Relaxed structures from a DFT study of gaseous N2O; name: nitrous oxide

They can include metastable forms and fragments. An ion may have rearranged or come apart. Learned potentials proposed many of the starting structures.

The cation of the molecule with SMILES [N-]=[N+]=O (2 N and 1 O atoms, charge +1, doublet), relaxed in ωB97X-D3(BJ):
3
pbc="F F F"
N 1.148 0.003 0.021
N 0.02 0 0
O -1.168 -0.003 -0.021

The anion of the molecule with SMILES [N-]=[N+]=O (2 N and 1 O atoms, charge -1, doublet), relaxed in ωB97X-D3(BJ):
3
pbc="F F F"
N 1.119 0.147 0.04
N 0.039 -0.325 -0.041
O -1.158 0.178 0.002
